Relaxed structures from a DFT study of the reaction C6H15OSi* + H* → C6H16OSi at a full inhibitor layer of butyl(dimethylamino)dimethylsilane (bound by SiMe2(nBu)(NMe2) + H* → SiC6H15* + C2H7N; 2.5 per nm²) on amorphous HfO2 with 6.7 OH per nm²

They can include metastable forms and reference structures, such as a clean host or a free molecule. Learned potentials proposed many of the starting structures, and made any amorphous part.

A slab (C18H56Hf28O63Si3), relaxed in r2SCAN+rVV10 with the first 49 atoms held:
168
Lattice="11.0452 0 0 -0.3012 10.8186 0 0 0 32.5" pbc="T T F"
H 3.936 6.808 6
O 4.147 7.473 6.655
H 0.503 1.544 7.021
H 2.618 3.776 7.005
O 1.034 0.885 7.479
O 1.971 3.436 7.627
H 6.892 8.544 7.691
O 1.544 9.102 7.869
O 9.528 8.735 8.066
Hf 3.057 7.979 8.209
H 4.377 10.627 8.22
O 2.018 6.307 8.3
O 4.565 9.685 8.312
O 6.901 8.257 8.61
Hf -0.088 9.996 8.559
O 10.165 4.413 8.75
Hf 2.333 1.742 8.914
O 4.261 1.958 8.916
Hf 1.026 4.792 8.981
H 6.879 6.044 8.958
O 9.872 0.572 9.287
O 6.962 5.309 9.578
O 7.571 2.533 9.751
Hf 8.725 8.243 9.782
O 1.72 0.124 9.932
Hf 5.617 9.168 10.042
O 1.548 3.061 10.13
Hf 8.717 4.309 10.109
O 3.958 7.954 10.117
Hf 5.618 2.347 10.356
O 9.403 6.454 10.389
O 10.53 9.066 10.431
O 5.564 0.263 10.567
Hf 8.797 1.012 10.78
O 7.66 9.826 10.836
O 0.983 5.385 10.872
O 5.046 4.194 10.951
O 6.887 7.56 10.973
O 9.74 2.813 11.216
Hf 6.206 5.764 11.69
O 1.466 8.172 11.661
Hf 0.733 10.249 11.7
Hf -0.152 6.857 11.828
Hf 0.517 3.438 11.92
O 7.726 4.499 11.956
O 4.279 2.079 12.061
O 6.846 1.814 12.203
Hf 3.387 7.977 12.179
O 5.192 9.052 12.168
O 9.974 0.177 12.257
O 1.001 1.497 12.352
O 4.178 6.129 12.356
Hf 5.155 0.301 12.64
O 10.286 5.042 12.604
O 2.782 10.194 12.565
Hf 4.043 3.945 12.824
O 9.412 8.106 12.802
Hf 7.378 8.69 12.751
O 2.066 4.046 13.148
O 6.759 6.891 13.47
O 6.704 10.464 13.485
Hf 7.464 3.16 13.587
O 5.801 4.337 13.633
O 0.449 9.91 13.732
O 0.409 6.864 13.914
Hf 10.776 1.07 13.988
O -0.049 3.156 14.211
O 3.008 8.111 14.242
O 8.851 1.759 14.274
O 4.463 0.047 14.55
Hf 10.259 5.147 14.591
O 3.845 2.745 14.717
Hf 10.15 8.618 14.743
O 8.3 4.716 14.844
Hf 2.242 10.105 14.769
O 7.926 8.759 14.859
O 6.513 1.888 15.003
H 5.698 5.018 15.02
Hf 7.879 0.171 15.144
O 1.551 1.221 15.069
Hf 1.886 3.335 15.089
O 3.217 5.185 15.205
Hf 7.493 6.685 15.39
Hf 1.93 6.817 15.357
O 9.605 10.534 15.381
O 9.526 6.844 15.608
O 0.778 5.017 15.845
Hf 4.797 1.488 15.937
O 5.821 5.495 15.914
O 0.991 8.635 15.867
O 6.456 0.019 16.674
O 3.347 0.082 16.776
H 8.276 2.419 16.861
Hf 4.177 4.923 17.006
H 5.955 9.959 17.021
O 2.751 3.318 17.077
O 3.041 6.75 17.147
O 7.148 7.423 17.206
O 5.336 3.093 17.261
H 6.288 3.247 17.279
H 7.957 4.78 17.428
H 0.293 0.235 17.469
H 10.189 3.718 17.78
H 9.287 1.363 17.872
H 0.795 1.864 17.875
C 8.623 2.233 17.886
H 2.273 3.23 17.908
H 9.906 8.908 17.889
H 2.939 7.246 17.964
C 0.878 0.821 18.183
H 9.955 6.145 18.214
Si 2.606 0.116 18.262
H 1.45 8.621 18.294
H 8.531 9.934 18.318
C 9.324 3.478 18.412
C 8.389 4.685 18.434
H 7.753 1.974 18.496
Si 7.97 7.525 18.614
C 9.082 9.03 18.599
C 9.06 6.001 18.833
H 5.57 0.069 18.903
C 2.108 9.212 18.934
O 4.146 5.123 18.987
H 3.083 8.729 19.045
H 3.962 2.037 19.122
H 7.54 4.475 19.099
H 0.399 0.726 19.163
H 1.127 4.682 19.334
H 9.723 3.296 19.417
C 3.712 1.031 19.479
H 9.529 9.213 19.581
C 5.013 0.289 19.821
H 6.098 8.547 19.847
H 1.78 3.135 19.921
H 9.41 5.943 19.872
H 6.024 6.786 19.91
H 1.666 9.261 19.933
C 6.699 7.643 19.972
H 7.791 0.152 20.128
C 1.688 4.202 20.144
H 6.117 2.057 20.324
H 4.476 10.139 20.277
H 3.129 1.176 20.399
Si 3.345 5.046 20.415
H 2.147 7.219 20.615
C 5.927 1.067 20.759
H 6.287 4.474 20.859
H 1.066 4.276 21.042
H 7.138 7.666 20.972
C 7.246 0.367 21.05
C 2.987 6.741 21.119
H 3.846 7.414 21.061
H 4.33 3.055 21.491
H 6.783 10.235 21.563
H 7.891 0.982 21.683
H 5.396 1.247 21.699
C 4.341 4.125 21.706
C 5.784 4.618 21.824
H 8.519 4.085 21.9
H 5.798 5.699 22.001
H 2.717 6.638 22.174
H 3.824 4.247 22.668
H 6.535 2.854 22.803
C 6.61 3.94 22.912
C 8.073 4.36 22.861
H 8.175 5.443 22.969
H 8.662 3.888 23.65
H 6.183 4.178 23.892

A slab (C12H40Hf28O62Si2), relaxed in r2SCAN+rVV10 with the first 49 atoms held:
144
Lattice="11.0452 0 0 -0.3012 10.8186 0 0 0 32.5" pbc="T T F"
H 3.936 6.808 6
O 4.147 7.473 6.655
H 0.503 1.544 7.021
H 2.618 3.776 7.005
O 1.034 0.885 7.479
O 1.971 3.436 7.627
H 6.892 8.544 7.691
O 1.544 9.102 7.869
O 9.528 8.735 8.066
Hf 3.057 7.979 8.209
H 4.377 10.627 8.22
O 2.018 6.307 8.3
O 4.565 9.685 8.312
O 6.901 8.257 8.61
Hf -0.088 9.996 8.559
O 10.165 4.413 8.75
Hf 2.333 1.742 8.914
O 4.261 1.958 8.916
Hf 1.026 4.792 8.981
H 6.879 6.044 8.958
O 9.872 0.572 9.287
O 6.962 5.309 9.578
O 7.571 2.533 9.751
Hf 8.725 8.243 9.782
O 1.72 0.124 9.932
Hf 5.617 9.168 10.042
O 1.548 3.061 10.13
Hf 8.717 4.309 10.109
O 3.958 7.954 10.117
Hf 5.618 2.347 10.356
O 9.403 6.454 10.389
O 10.53 9.066 10.431
O 5.564 0.263 10.567
Hf 8.797 1.012 10.78
O 7.66 9.826 10.836
O 0.983 5.385 10.872
O 5.046 4.194 10.951
O 6.887 7.56 10.973
O 9.74 2.813 11.216
Hf 6.206 5.764 11.69
O 1.466 8.172 11.661
Hf 0.733 10.249 11.7
Hf -0.152 6.857 11.828
Hf 0.517 3.438 11.92
O 7.726 4.499 11.956
O 4.279 2.079 12.061
O 6.846 1.814 12.203
Hf 3.387 7.977 12.179
O 5.192 9.052 12.168
O 9.955 0.183 12.269
O 4.178 6.143 12.348
O 0.985 1.495 12.364
O 10.295 5.048 12.628
O 2.777 10.204 12.574
Hf 5.139 0.32 12.66
Hf 7.379 8.703 12.742
Hf 4.063 3.971 12.841
O 9.395 8.101 12.842
O 2.061 4.063 13.153
O 6.758 6.87 13.409
O 6.711 10.456 13.484
Hf 7.425 3.156 13.58
O 5.821 4.369 13.636
O 0.431 9.905 13.742
O 0.405 6.857 13.94
Hf 10.755 1.059 14.005
O -0.042 3.148 14.23
O 3.017 8.128 14.238
O 8.835 1.76 14.341
O 4.451 0.083 14.579
O 3.835 2.723 14.587
Hf 10.306 5.135 14.619
O 8.313 4.695 14.828
Hf 10.15 8.59 14.788
Hf 2.242 10.102 14.776
O 6.453 1.857 14.927
O 7.832 8.676 14.941
O 1.541 1.216 15.085
Hf 1.93 3.311 15.072
Hf 7.82 0.186 15.159
O 3.349 5.235 15.153
Hf 7.469 6.566 15.224
Hf 1.982 6.807 15.358
O 9.548 10.494 15.38
O 9.49 6.814 15.65
O 0.874 4.997 15.832
O 0.984 8.615 15.867
Hf 4.726 1.581 15.952
O 6.066 6.154 16.501
H 6.55 3.395 16.709
O 3.333 0.034 16.773
O 6.447 0.201 16.755
O 3.094 3.132 16.938
O 5.619 3.308 16.938
Hf 4.443 5.092 16.875
O 3.069 6.781 17.126
H 5.93 10.238 17.273
H 9.366 4.165 17.368
H 0.296 0.355 17.617
H 2.748 3.043 17.832
H 0.964 1.944 17.93
H 2.901 7.173 17.985
Si 2.642 0.07 18.279
C 0.969 0.91 18.278
C 9.822 4.409 18.336
H 10.053 5.478 18.324
H 1.374 8.619 18.322
H 10.768 3.868 18.4
H 7.177 4.864 18.442
O 4.239 5.066 18.847
H 4.36 1.783 18.899
H 4.939 10.045 18.932
C 2.043 9.182 18.976
H 2.984 8.645 19.115
H 0.542 0.894 19.286
H 6.637 1.296 19.331
C 3.923 0.899 19.39
H 8.604 2.987 19.401
H 7.392 9.848 19.431
C 8.873 4.048 19.47
C 7.595 4.884 19.454
H 7.853 5.934 19.642
C 4.752 10.741 19.762
H 5.619 7.587 19.897
H 1.574 9.264 19.961
C 6.368 0.597 20.13
H 3.455 1.292 20.3
H 6.355 3.342 20.29
Si 4.869 5.259 20.338
C 7.203 10.425 20.342
H 9.376 4.171 20.436
C 6.537 4.41 20.451
H 8.433 0.115 20.607
H 4.426 10.097 20.585
C 5.064 7.087 20.695
H 4.092 7.579 20.786
H 6.223 1.199 21.033
H 6.968 9.713 21.136
H 3.636 3.419 21.449
H 6.919 4.495 21.477
H 2.711 4.922 21.511
C 3.715 4.499 21.597
H 5.604 7.256 21.631
H 4.062 4.668 22.619

A molecule (C6H16OSi), relaxed in r2SCAN+rVV10:
24
C6H16OSi
O -0.897 1.715 -1.747
H -0.275 1.75 -2.474
Si -0.276 1.704 -0.208
C -1.772 1.734 0.896
H -2.437 0.895 0.679
H -1.49 1.677 1.949
H -2.342 2.653 0.751
C 0.797 3.206 0.072
H 0.239 4.127 -0.102
H 1.663 3.21 -0.595
H 1.177 3.234 1.097
C 0.064 -3.692 -0.131
C 0.843 -2.398 0.058
C -0.024 -1.156 -0.114
C 0.743 0.156 0.067
H -0.374 -3.742 -1.131
H -0.754 -3.765 0.589
H 0.7 -4.57 -0.003
H 1.673 -2.356 -0.656
H 1.299 -2.38 1.054
H -0.853 -1.2 0.601
H -0.487 -1.177 -1.108
H 1.179 0.197 1.074
H 1.6 0.179 -0.62
